Relaxed structures: I-42d SiO2(101) on I41/amd ZrSiO4(110)

4 cells of SiO2(101) on 3 of ZrSiO4(110), with [010] along [1-10]; the film is strained by +2.3% and −4.4% in the plane and −0.9% along its normal. The learned potential PET-MAD placed the film on the substrate, for up to three pairs of terminations. DFT then relaxed up to 6 Å on each side of the interface, with the rest of the substrate held and the rest of the film rigid, and the same atoms of each slab alone.

The strained slab of I-42d SiO2(101) alone (80 O and 40 Si atoms), relaxed in r2SCAN+rVV10:
120
Lattice="-7.8639 5.0422 0 -0.9175 -10.0844 0 0 0 34.56" pbc="T T F"
O -1.302 -8.488 6.822
O -5.24 -5.967 6.819
Si -1.706 -7.678 8.029
O -2.342 -6.128 7.998
Si -5.64 -5.158 8.025
O -6.271 -3.606 8
Si -2.888 -5.177 9.094
O -4.385 -4.706 9.112
Si -6.817 -2.651 9.094
O -8.314 -2.179 9.115
O -2.659 -8.401 9.233
O -6.593 -5.878 9.231
O -1.983 -3.942 9.637
O -5.911 -1.418 9.639
Si -2.771 -8.016 10.748
O -3.061 -6.288 10.727
Si -6.704 -5.494 10.747
O -6.997 -3.766 10.725
O -2.714 -1.46 10.763
O -6.645 1.064 10.762
Si -2.299 -3.017 10.942
Si -6.231 -0.493 10.944
O -2.99 1.166 11.468
O -6.921 3.688 11.467
O -1.496 -8.158 11.749
O -5.429 -5.639 11.748
O -3.509 -3.801 11.707
O -7.441 -1.278 11.707
Si -3.332 -0.389 11.824
Si -7.264 2.133 11.824
Si -3.862 -5.355 11.891
O -0.998 -3.055 11.882
Si -7.793 -2.831 11.891
O -4.93 -0.532 11.883
O -3.282 -5.851 13.311
O -7.214 -3.33 13.311
O -2.824 -0.809 13.311
O -6.756 1.713 13.311
Si -3.746 -5.487 14.816
O -4.17 -3.932 14.815
Si -7.678 -2.966 14.816
O -8.102 -1.411 14.815
Si -3.287 -0.445 14.816
O -3.711 1.11 14.815
Si -7.219 2.076 14.816
O -7.643 3.631 14.815
O -1.03 -8.949 15.321
O -4.962 -6.428 15.321
O -0.571 -3.907 15.321
O -4.503 -1.386 15.321
O -2.508 -5.667 15.829
Si -0.918 -5.404 15.828
O -6.44 -3.146 15.829
Si -4.85 -2.882 15.828
O -2.049 -0.625 15.829
Si -0.459 -0.361 15.828
O -5.981 1.897 15.829
Si -4.391 2.16 15.828
O -4.324 -3.149 17.334
O -8.256 -0.628 17.334
O -3.866 1.893 17.334
O -7.798 4.414 17.334
O -1.738 -8.794 18.838
O -5.67 -6.273 18.838
Si -0.856 -5.307 18.839
O -1.28 -3.752 18.838
Si -4.788 -2.785 18.839
O -5.212 -1.231 18.838
Si -0.397 -0.264 18.839
Si -4.329 2.257 18.839
O -2.072 -6.248 19.344
O -6.004 -3.726 19.344
O -1.613 -1.205 19.344
O -5.545 1.316 19.344
O -4.009 -8.007 19.852
Si -2.419 -7.744 19.851
O -7.941 -5.486 19.852
Si -6.351 -5.223 19.851
O -3.55 -2.965 19.852
Si -1.96 -2.702 19.851
O -7.482 -0.444 19.852
Si -5.892 -0.181 19.851
O -1.893 -8.011 21.356
O -5.825 -5.49 21.356
O -1.434 -2.969 21.356
O -5.366 -0.448 21.356
Si -2.554 -7.656 22.757
Si -6.485 -5.135 22.757
Si -1.997 -2.651 22.849
O -2.5 -1.125 22.812
Si -5.929 -0.13 22.849
O -6.432 1.397 22.812
O -3.046 -6.136 22.887
O -6.978 -3.614 22.887
O -2.887 1.444 23.009
O -6.819 3.965 23.009
O -3.273 -3.58 23.231
O -7.205 -1.059 23.231
Si -3.121 0.01 23.729
Si -7.053 2.531 23.729
Si -3.638 -5.02 23.91
O -0.768 -2.769 23.926
Si -7.57 -2.499 23.91
O -4.7 -0.248 23.926
O -1.384 -7.888 23.956
O -5.316 -5.367 23.956
O -2.16 0.071 25.08
O -6.092 2.593 25.08
O -3.12 -5.07 25.399
O -7.052 -2.549 25.399
Si -2.478 -8.652 25.7
O -3.545 -7.546 25.705
Si -6.409 -6.131 25.7
O -7.477 -5.025 25.705
Si -3.521 -6.108 26.643
Si -7.453 -3.587 26.643
O -1.255 -8.513 26.665
O -5.187 -5.992 26.665
O -2.741 -6.207 27.952
O -6.673 -3.685 27.952

The interface (176 O, 64 Si and 24 Zr atoms), relaxed in r2SCAN+rVV10:
264
Lattice="-7.8639 5.0422 0 -0.9175 -10.0844 0 0 0 51.84" pbc="T T F"
O -2.27 -8.991 6.533
O -1.866 -6.146 6.519
O -4.586 -3.949 6.533
O -4.182 -1.104 6.519
O -6.901 1.093 6.533
O -6.497 3.938 6.519
Si -2.075 -7.565 7.322
Si -4.39 -2.522 7.322
Si -6.706 2.52 7.322
Zr -6.01 -5.044 7.564
Zr -0.462 -5.044 7.564
Zr -2.777 -0.002 7.564
O -3.428 -7.848 8.264
O -0.733 -7.268 8.278
O -5.744 -2.806 8.264
O -3.048 -2.226 8.278
O -8.059 2.237 8.264
O -5.364 2.816 8.278
O -4.563 -5.456 8.974
O -7.46 -4.624 8.964
O -1.912 -4.624 8.964
O -6.878 -0.414 8.974
O -1.33 -0.414 8.974
O -4.227 0.418 8.964
Si -3.234 -5.042 9.821
Zr -7.165 -2.52 9.793
Zr -1.617 -2.52 9.793
Si -5.55 0.001 9.821
Si -0.001 0.001 9.821
Zr -3.932 2.522 9.793
O -1.053 -8.723 10.681
O -3.094 -6.405 10.676
O -3.369 -3.68 10.681
O -5.409 -1.363 10.676
O -5.684 1.362 10.681
O -7.724 3.679 10.676
O -5.868 -6.407 11.276
O -6.145 -3.678 11.273
O -0.597 -3.678 11.273
O -8.183 -1.365 11.276
O -2.635 -1.365 11.276
O -2.912 1.364 11.273
Zr -2.075 -7.563 12.141
Si -6.007 -5.042 12.141
Si -0.459 -5.042 12.141
Zr -4.391 -2.521 12.141
Si -2.774 0 12.141
Zr -6.706 2.521 12.141
O -7.311 -5.481 13.003
O -1.763 -5.481 13.003
O -4.703 -4.604 13.003
O -4.078 -0.438 13.003
O -7.018 0.438 13.003
O -1.47 0.438 13.003
O -3.545 -7.125 13.615
O -8.469 -2.959 13.615
O -2.921 -2.96 13.615
O -5.861 -2.083 13.615
O -0.312 -2.083 13.615
O -5.236 2.083 13.615
Zr -3.233 -5.042 14.477
Si -7.165 -2.521 14.477
Si -1.616 -2.521 14.477
Zr -5.548 0 14.477
Zr 0 0 14.477
Si -3.932 2.521 14.477
O -4.995 -6.195 15.338
O -7.019 -3.889 15.338
O -1.471 -3.889 15.338
O -7.311 -1.153 15.338
O -1.762 -1.153 15.338
O -3.786 1.153 15.338
O -1.929 -8.932 15.951
O -2.221 -6.195 15.951
O -4.245 -3.889 15.951
O -4.537 -1.153 15.951
O -6.56 1.153 15.951
O -6.852 3.889 15.951
Si -2.075 -7.563 16.812
Zr -6.007 -5.042 16.812
Zr -0.459 -5.042 16.812
Si -4.391 -2.521 16.812
Zr -2.774 0 16.812
Si -6.706 2.521 16.812
O -3.38 -8.002 17.674
O -0.771 -7.125 17.674
O -5.695 -2.959 17.674
O -3.086 -2.083 17.674
O -8.01 2.083 17.674
O -5.402 2.959 17.674
O -4.537 -5.481 18.286
O -7.477 -4.604 18.286
O -1.929 -4.604 18.286
O -6.853 -0.438 18.286
O -1.304 -0.438 18.286
O -4.244 0.438 18.286
Si -3.233 -5.042 19.148
Zr -7.165 -2.521 19.148
Zr -1.616 -2.521 19.148
Si -5.548 0 19.148
Si 0 0 19.148
Zr -3.932 2.521 19.148
O -1.051 -8.723 20.032
O -3.121 -6.411 20.008
O -3.357 -3.681 20.006
O -5.4 -1.358 20.014
O -5.698 1.363 20.021
O -7.698 3.688 20.035
O -2.867 1.336 20.541
O -6.097 -3.707 20.593
O -0.655 -3.654 20.643
O -2.628 -1.362 20.593
O -8.256 -1.347 20.601
O -5.831 -6.429 20.669
Si -2.751 0.003 21.44
Zr -2.155 -7.548 21.486
Si -0.61 -5.05 21.478
Si -5.892 -5.025 21.489
Zr -4.327 -2.484 21.516
Zr -6.692 2.492 21.475
O -1.407 0.328 22.292
O -7.139 0.428 22.32
O -1.9 -5.485 22.365
O -7.178 -5.437 22.42
O -4.584 -4.612 22.36
O -4.019 -0.318 22.36
O -5.75 -2.07 22.805
O -0.72 -7.916 23
O -3.598 -7.587 22.987
O -0.257 -2.095 23.007
O -5.34 2.072 23.011
O -2.885 -2.699 23.128
Zr -8.698 -5 23.598
Zr -5.743 -0.303 23.557
Si -4.016 2.433 23.89
Si -1.492 -2.609 23.952
Zr -3.378 -4.899 24.057
Si -8.218 -2.333 24.506
O -4.794 -6.303 24.739
O -1.54 -3.993 24.729
O -7.128 -1.178 24.721
O -4.333 1.102 24.975
O -8.074 -3.855 25.125
O -1.123 -1.324 25.095
O -1.713 -6.677 25.189
O -4.53 -3.738 25.245
Si -4.399 0.976 26.627
Si -5.211 -3.686 26.697
Si -0.552 -1.534 26.658
O -6.833 3.153 26.661
Si -1.66 -6.317 26.788
O -6.371 -2.582 26.901
O -2.677 -5.093 26.999
O -5.595 -0.037 26.998
O -2.972 0.377 27.047
O -5.834 -5.086 27.234
O -1.448 -2.668 27.336
O -8.121 -0.773 27.405
O -4.521 2.385 27.387
O -2.172 -7.644 27.521
O -0.549 -0.139 27.457
Si -6.488 -6.488 27.627
Si -6.571 -1.177 27.64
O -4.069 -3.104 27.729
Si -2.584 -3.698 27.831
Si -1.679 0.934 27.84
O -6.31 -1.344 29.234
O -5.951 3.594 29.21
O -2.267 -4.044 29.365
O -1.928 0.881 29.402
Si -6.299 3.992 30.743
O -3.713 -7.056 30.764
O -7.639 -4.532 30.774
Si -2.82 -3.567 30.796
O -3.254 -2.015 30.772
Si -6.753 -1.036 30.759
O -7.179 0.518 30.782
Si -2.372 1.472 30.809
O -4.04 -4.502 31.288
O -7.971 -1.981 31.288
O -3.581 0.54 31.288
O -7.513 3.062 31.288
O -2.045 -8.783 31.796
O -5.977 -6.262 31.796
Si -4.387 -5.998 31.795
O -1.586 -3.74 31.796
Si -8.319 -3.477 31.795
O -5.518 -1.219 31.796
Si -3.928 -0.956 31.795
Si -7.86 1.565 31.795
O -3.861 -6.265 33.3
O -7.793 -3.744 33.3
O -3.402 -1.223 33.3
O -7.334 1.298 33.3
O -0.816 -6.868 34.804
Si -4.325 -5.901 34.805
O -4.748 -4.347 34.804
Si -8.257 -3.38 34.805
O -0.358 -1.826 34.804
Si -3.866 -0.859 34.805
O -4.29 0.696 34.804
Si -7.798 1.662 34.805
O -1.608 -9.364 35.31
O -5.54 -6.842 35.31
O -1.15 -4.321 35.31
O -5.082 -1.8 35.31
O -3.087 -6.081 35.818
Si -1.497 -5.818 35.817
O -7.019 -3.56 35.818
Si -5.429 -3.297 35.817
O -2.628 -1.039 35.818
Si -1.038 -0.776 35.817
O -6.56 1.482 35.818
Si -4.97 1.745 35.817
O -0.971 -6.085 37.322
O -4.903 -3.564 37.322
O -0.512 -1.042 37.322
O -4.444 1.479 37.322
Si -1.435 -5.721 38.828
O -1.858 -4.166 38.827
Si -5.367 -3.2 38.828
O -5.79 -1.645 38.827
Si -0.976 -0.679 38.828
O -1.4 0.876 38.827
Si -4.908 1.842 38.828
O -5.331 3.397 38.827
O -2.65 -6.662 39.333
O -6.582 -4.141 39.333
O -2.192 -1.62 39.333
O -6.123 0.901 39.333
Si -2.997 -8.159 39.84
Si -6.929 -5.637 39.84
O -4.129 -3.379 39.841
Si -2.539 -3.116 39.84
O -8.061 -0.858 39.841
Si -6.471 -0.595 39.84
O -3.67 1.663 39.841
O -7.602 4.184 39.841
O -2.496 -8.418 41.354
O -6.428 -5.897 41.354
O -1.99 -3.302 41.373
O -5.922 -0.781 41.373
O -3.096 -1.398 42.725
O -7.028 1.123 42.725
Si -2.882 -7.899 42.843
O -3.435 -6.411 42.781
Si -6.814 -5.378 42.843
O -7.367 -3.89 42.781
Si -2.718 -3.002 42.795
Si -6.65 -0.481 42.795
O -3.935 -3.894 43.186
O -7.867 -1.373 43.186
Si -3.917 -0.191 43.265
O -3.294 1.224 43.311
Si -7.848 2.33 43.265
O -7.226 3.745 43.311
O -1.427 -2.965 43.834
O -5.359 -0.444 43.834
O -1.733 -8.232 43.884
O -5.665 -5.711 43.884
Si -4.044 -5.401 43.974
Si -7.976 -2.88 43.974
O -3.307 -5.438 45.318
O -7.239 -2.917 45.318

The strained slab of I-42d SiO2(101) alone (80 O and 40 Si atoms), relaxed in r2SCAN+rVV10:
120
Lattice="-7.8639 5.0422 0 -0.9175 -10.0844 0 0 0 33.6" pbc="T T F"
O -0.722 -7.506 7.127
O -4.657 -4.995 7.13
O -1.984 1.158 7.858
O -5.92 3.67 7.858
O -1.447 -4.923 8.124
O -5.385 -2.409 8.126
Si -4.476 -3.737 8.205
O -3.025 -3.007 8.242
Si -8.401 -1.207 8.204
O -6.948 -0.48 8.242
Si -1.386 -8.496 8.305
Si -5.324 -5.984 8.308
O -4.666 -7.366 8.815
O -8.591 -4.837 8.806
Si -1.665 -3.536 8.934
O -0.439 -2.44 8.868
Si -5.592 -1.019 8.934
O -4.359 0.07 8.866
Si -3.178 1.211 8.963
Si -7.114 3.737 8.961
O -1.104 -7.263 9.411
O -5.041 -4.75 9.413
O -2.29 1.054 10.329
O -6.227 3.579 10.328
O -2.117 -3.904 10.446
O -6.046 -1.383 10.447
O -3.69 -7.04 11.898
O -7.621 -4.519 11.899
Si -2.798 -3.569 11.879
O -3.256 -2.016 11.873
Si -6.73 -1.048 11.878
O -7.187 0.505 11.873
Si -2.385 1.486 11.889
Si -6.317 4.008 11.889
O -4.034 -4.502 12.397
O -7.966 -1.981 12.397
O -3.575 0.541 12.397
O -7.507 3.062 12.397
O -2.039 -8.783 12.905
O -5.971 -6.261 12.905
Si -4.381 -5.998 12.904
O -1.58 -3.74 12.905
Si -8.313 -3.477 12.904
O -5.512 -1.219 12.905
Si -3.922 -0.956 12.904
Si -7.854 1.565 12.904
O -3.855 -6.265 14.409
O -7.787 -3.744 14.409
O -3.396 -1.223 14.409
O -7.328 1.298 14.409
O -0.81 -6.867 15.914
Si -4.319 -5.901 15.915
O -4.742 -4.346 15.914
Si -8.251 -3.38 15.915
O -0.352 -1.825 15.914
Si -3.86 -0.859 15.915
O -4.284 0.696 15.914
Si -7.792 1.662 15.915
O -1.602 -9.363 16.419
O -5.534 -6.842 16.419
O -1.144 -4.321 16.419
O -5.076 -1.8 16.419
O -3.081 -6.081 16.928
Si -1.491 -5.818 16.927
O -7.013 -3.56 16.928
Si -5.423 -3.297 16.927
O -2.622 -1.039 16.928
Si -1.032 -0.775 16.927
O -6.554 1.483 16.928
Si -4.964 1.746 16.927
O -0.965 -6.084 18.432
O -4.897 -3.563 18.432
O -0.506 -1.042 18.432
O -4.438 1.479 18.432
Si -1.429 -5.721 19.937
O -1.852 -4.166 19.936
Si -5.361 -3.2 19.937
O -5.784 -1.645 19.936
Si -0.97 -0.678 19.937
O -1.394 0.876 19.936
Si -4.902 1.843 19.937
O -5.326 3.397 19.936
O -2.644 -6.662 20.442
O -6.576 -4.141 20.442
O -2.186 -1.619 20.442
O -6.118 0.902 20.442
Si -2.992 -8.158 20.949
Si -6.924 -5.637 20.949
Si -2.533 -3.116 20.949
Si -6.465 -0.595 20.949
O -4.123 -3.379 20.95
O -8.055 -0.858 20.95
O -3.664 1.663 20.95
O -7.596 4.184 20.95
O -2.49 -8.418 22.463
O -6.422 -5.897 22.463
O -1.984 -3.302 22.482
O -5.916 -0.781 22.482
O -3.09 -1.398 23.834
O -7.022 1.123 23.834
O -3.429 -6.411 23.891
O -7.361 -3.89 23.891
Si -2.712 -3.001 23.904
Si -6.644 -0.48 23.904
Si -2.876 -7.899 23.952
Si -6.808 -5.378 23.952
O -3.929 -3.894 24.296
O -7.861 -1.373 24.296
Si -3.911 -0.19 24.375
O -3.288 1.224 24.42
Si -7.843 2.331 24.375
O -7.22 3.745 24.42
O -1.421 -2.965 24.943
O -5.353 -0.444 24.943
O -1.728 -8.232 24.993
O -5.659 -5.711 24.993
Si -4.038 -5.401 25.084
Si -7.97 -2.88 25.084
O -3.301 -5.438 26.427
O -7.233 -2.917 26.427
